Relaxed crystal structures

CaPd7Se16O40 (P-1), relaxed in HSE06+D3:
{"group": "P-1", "cell": {"a": 8.976, "b": 9.331, "c": 12.011, "alpha": 77.23, "beta": 77.37, "gamma": 73.63}, "sites": [["Ca", "1a", 0, 0, 0], ["Pd", "1e", 0.5, 0.5, 0], ["Pd", "1f", 0.5, 0, 0.5], ["Pd", "1g", 0, 0.5, 0.5], ["Pd", "2i", 0.2473, 0.7475, 0.4978], ["Pd", "2i", 0.2534, 0.2555, 0.001], ["Se", "2i", 0.048, 0.621, 0.1416], ["Se", "2i", 0.053, 0.1419, 0.6417], ["Se", "2i", 0.1148, 0.6869, 0.8569], ["Se", "2i", 0.1188, 0.2031, 0.3632], ["Se", "2i", 0.3793, 0.7962, 0.1395], ["Se", "2i", 0.3869, 0.2966, 0.6406], ["Se", "2i", 0.4436, 0.8614, 0.8603], ["Se", "2i", 0.4523, 0.3623, 0.3622], ["O", "2i", 0.0388, 0.8016, 0.1409], ["O", "2i", 0.0548, 0.3247, 0.6275], ["O", "2i", 0.0695, 0.799, 0.6276], ["O", "2i", 0.0763, 0.3159, 0.1293], ["O", "2i", 0.1043, 0.8656, 0.8576], ["O", "2i", 0.1149, 0.38, 0.373], ["O", "2i", 0.1289, 0.8592, 0.3683], ["O", "2i", 0.1353, 0.3742, 0.8731], ["O", "2i", 0.1547, 0.5993, 0.9999], ["O", "2i", 0.1558, 0.1016, 0.5023], ["O", "2i", 0.3282, 0.8963, 1], ["O", "2i", 0.3485, 0.3971, 0.5017], ["O", "2i", 0.3663, 0.6358, 0.6273], ["O", "2i", 0.3775, 0.1338, 0.1257], ["O", "2i", 0.3916, 0.6181, 0.1293], ["O", "2i", 0.3973, 0.1185, 0.6301], ["O", "2i", 0.4263, 0.6951, 0.3683], ["O", "2i", 0.4343, 0.1921, 0.8751], ["O", "2i", 0.4515, 0.6774, 0.8706], ["O", "2i", 0.4559, 0.179, 0.3711]]}

CdPd7Se16O40 (P-1), relaxed in HSE06+D3:
{"group": "P-1", "cell": {"a": 8.995, "b": 9.211, "c": 11.998, "alpha": 77.34, "beta": 77.35, "gamma": 74.79}, "sites": [["Cd", "1a", 0, 0, 0], ["Pd", "1e", 0.5, 0.5, 0], ["Pd", "1f", 0.5, 0, 0.5], ["Pd", "1g", 0, 0.5, 0.5], ["Pd", "2i", 0.2491, 0.7486, 0.4988], ["Pd", "2i", 0.2504, 0.2517, 0.0005], ["Se", "2i", 0.0488, 0.1398, 0.6414], ["Se", "2i", 0.0493, 0.6251, 0.1412], ["Se", "2i", 0.1162, 0.2027, 0.3625], ["Se", "2i", 0.1165, 0.6914, 0.8579], ["Se", "2i", 0.3834, 0.7969, 0.1397], ["Se", "2i", 0.3859, 0.2967, 0.6402], ["Se", "2i", 0.4495, 0.8627, 0.8603], ["Se", "2i", 0.4523, 0.3629, 0.3615], ["O", "2i", 0.0484, 0.8073, 0.1389], ["O", "2i", 0.0527, 0.3244, 0.6284], ["O", "2i", 0.0716, 0.801, 0.6283], ["O", "2i", 0.0737, 0.3115, 0.1282], ["O", "2i", 0.1131, 0.8712, 0.86], ["O", "2i", 0.1142, 0.3813, 0.3723], ["O", "2i", 0.1324, 0.8616, 0.3694], ["O", "2i", 0.1333, 0.3697, 0.8729], ["O", "2i", 0.1518, 0.1017, 0.5018], ["O", "2i", 0.1555, 0.6011, 0], ["O", "2i", 0.3386, 0.8966, 0], ["O", "2i", 0.3492, 0.3977, 0.5011], ["O", "2i", 0.3663, 0.6358, 0.6282], ["O", "2i", 0.371, 0.1329, 0.1268], ["O", "2i", 0.3918, 0.1175, 0.6297], ["O", "2i", 0.3921, 0.6172, 0.1297], ["O", "2i", 0.4272, 0.6954, 0.3693], ["O", "2i", 0.43, 0.1918, 0.8735], ["O", "2i", 0.4514, 0.1781, 0.3712], ["O", "2i", 0.4529, 0.6773, 0.8703]]}

MgPd7Se16O40 (P-1), relaxed in HSE06+D3:
{"group": "P-1", "cell": {"a": 9.013, "b": 9.23, "c": 11.965, "alpha": 76.73, "beta": 77.27, "gamma": 73.04}, "sites": [["Mg", "1a", 0, 0, 0], ["Pd", "1e", 0.5, 0.5, 0], ["Pd", "1f", 0.5, 0, 0.5], ["Pd", "1g", 0, 0.5, 0.5], ["Pd", "2i", 0.245, 0.7481, 0.499], ["Pd", "2i", 0.2615, 0.2569, 0.0016], ["Se", "2i", 0.0369, 0.6323, 0.1403], ["Se", "2i", 0.0561, 0.1358, 0.6421], ["Se", "2i", 0.1028, 0.6989, 0.8604], ["Se", "2i", 0.1215, 0.2017, 0.3616], ["Se", "2i", 0.3721, 0.7985, 0.1393], ["Se", "2i", 0.3887, 0.2987, 0.6404], ["Se", "2i", 0.4351, 0.8653, 0.859], ["Se", "2i", 0.4534, 0.366, 0.3601], ["O", "2i", 0.0192, 0.8197, 0.1285], ["O", "2i", 0.0561, 0.3211, 0.6294], ["O", "2i", 0.0662, 0.8009, 0.629], ["O", "2i", 0.0761, 0.8799, 0.8725], ["O", "2i", 0.0826, 0.3152, 0.1299], ["O", "2i", 0.1153, 0.3806, 0.372], ["O", "2i", 0.1261, 0.8614, 0.3681], ["O", "2i", 0.1424, 0.3747, 0.8723], ["O", "2i", 0.1462, 0.6011, 0.0008], ["O", "2i", 0.1588, 0.0978, 0.5019], ["O", "2i", 0.3222, 0.9025, 0.9993], ["O", "2i", 0.3491, 0.3999, 0.5003], ["O", "2i", 0.3652, 0.6348, 0.6292], ["O", "2i", 0.3816, 0.619, 0.1284], ["O", "2i", 0.3849, 0.1348, 0.1285], ["O", "2i", 0.3986, 0.1185, 0.6309], ["O", "2i", 0.4243, 0.6953, 0.3694], ["O", "2i", 0.4389, 0.6794, 0.8711], ["O", "2i", 0.4413, 0.1946, 0.8745], ["O", "2i", 0.4567, 0.1806, 0.3694]]}
